Relaxed surfaces of Fe3Si2Ga (P212121)

Miller indices refer to the conventional cell with roughly a = 13.7 Å, b = 4.6 Å, c = 4.6 Å. A slab's termination, or an adsorbate's site, needn't be the most stable one. Unless it was free, the lattice is the bulk crystal's, which may come from another functional.

A (100) slab (12 Fe, 4 Ga and 8 Si atoms, net moment 17.8 μB), relaxed in RPBE with the first 12 atoms held:
24
Lattice="4.5826 0 0 0 4.5959 0 0 0 26.645" pbc="T T F"
Ga 1.854 3.875 5.713
Fe 4.173 2.86 6.098
Si 3.855 0.649 6.72
Fe 1.651 1.62 6.81
Fe 0.601 3.901 8.064
Si 2.936 2.931 8.255
Fe 2.872 0.537 9.142
Ga 0.635 1.539 9.069
Fe 3.866 2.967 10.41
Si 1.505 3.856 10.491
Si 3.796 0.74 11.356
Fe 1.575 1.629 11.438
Fe 0.595 4.063 12.716
Ga 2.948 3.046 12.767
Si 0.696 1.661 13.631
Fe 2.872 0.695 13.723
Fe 3.994 2.981 14.989
Si 1.621 3.938 15.094
Ga 3.966 0.713 15.894
Fe 1.719 1.764 16.023
Fe 0.763 3.926 17.334
Si 3.086 3.05 17.452
Fe 2.795 0.712 18.153
Si 0.539 1.618 18.155

A (100) slab with O added as an adsorbate (24 Fe, 8 Ga, 1 O and 16 Si atoms, net moment 36.1 μB), relaxed in RPBE with the first 24 atoms held:
49
Lattice="4.5826 4.5959 0 -4.5826 4.5959 0 0 0 26.645" pbc="T T F"
Ga -2.729 3.875 5.713
Ga 1.854 3.875 5.713
Fe -0.409 2.86 6.098
Fe -0.409 7.455 6.098
Si -0.728 5.245 6.72
Si 3.855 5.245 6.72
Fe -2.932 6.215 6.81
Fe 1.651 6.215 6.81
Fe 0.601 3.901 8.064
Fe 0.601 8.496 8.064
Si -1.647 2.931 8.255
Si -1.647 7.527 8.255
Ga 0.635 1.539 9.069
Fe -1.71 5.133 9.142
Fe 2.872 5.133 9.142
Ga 0.635 6.135 9.069
Fe -0.716 2.967 10.41
Fe -0.716 7.562 10.41
Si -3.078 3.856 10.491
Si 1.505 3.856 10.491
Fe 1.575 1.629 11.438
Si -0.787 5.336 11.356
Si 3.796 5.336 11.356
Fe 1.575 6.225 11.438
Fe -3.989 4.067 12.714
Fe 0.596 4.061 12.721
Ga -1.634 3.047 12.768
Ga 2.952 3.041 12.764
Si 0.7 1.663 13.641
Si 0.69 6.255 13.638
Fe -1.706 5.292 13.727
Fe 2.866 5.288 13.711
Fe -0.595 2.982 15.001
Fe -0.596 7.579 14.99
Si -2.967 3.945 15.075
Si 1.618 3.938 15.089
Ga -0.629 0.718 15.889
Ga -0.654 5.321 15.93
Fe 1.726 6.372 16.022
Fe 1.69 1.76 16.086
Fe -3.837 3.919 17.286
Fe 0.753 3.925 17.298
Si -1.489 7.655 17.418
Si -1.487 3.055 17.476
Fe 2.791 5.307 18.126
Si 0.569 6.191 18.16
Si 0.523 1.649 18.264
Fe -1.703 5.284 18.312
O -2.987 5.963 19.51

A (100) slab with O added as an adsorbate (24 Fe, 8 Ga, 1 O and 16 Si atoms, net moment 34.9 μB), relaxed in RPBE with the first 24 atoms held:
49
Lattice="4.5826 4.5959 0 -4.5826 4.5959 0 0 0 26.645" pbc="T T F"
Ga -2.729 3.875 5.713
Ga 1.854 3.875 5.713
Fe -0.409 2.86 6.098
Fe -0.409 7.455 6.098
Si -0.728 5.245 6.72
Si 3.855 5.245 6.72
Fe -2.932 6.215 6.81
Fe 1.651 6.215 6.81
Fe 0.601 3.901 8.064
Fe 0.601 8.496 8.064
Si -1.647 2.931 8.255
Si -1.647 7.527 8.255
Ga 0.635 1.539 9.069
Fe -1.71 5.133 9.142
Fe 2.872 5.133 9.142
Ga 0.635 6.135 9.069
Fe -0.716 2.967 10.41
Fe -0.716 7.562 10.41
Si -3.078 3.856 10.491
Si 1.505 3.856 10.491
Fe 1.575 1.629 11.438
Si -0.787 5.336 11.356
Si 3.796 5.336 11.356
Fe 1.575 6.225 11.438
Fe -3.981 4.074 12.715
Fe 0.591 4.052 12.707
Ga -1.63 3.041 12.786
Ga 2.952 3.047 12.757
Si 0.679 1.677 13.648
Si 0.702 6.24 13.623
Fe -1.731 5.29 13.72
Fe 2.89 5.293 13.725
Si 1.619 3.922 15.024
Fe -0.571 7.568 14.962
Fe -0.611 2.978 15.059
Si -2.984 3.946 15.099
Ga -0.633 0.685 15.933
Ga -0.649 5.339 15.887
Fe 1.747 6.338 16.002
Fe 1.67 1.782 16.082
Fe -3.836 3.856 17.301
Fe 0.799 3.969 17.251
Si -1.45 7.618 17.41
Si -1.573 3.145 17.46
Si 0.658 1.351 18.218
Fe 2.661 5.15 18.18
Fe -1.729 5.39 18.173
Si 0.539 6.243 18.164
O -0.78 2.16 18.796
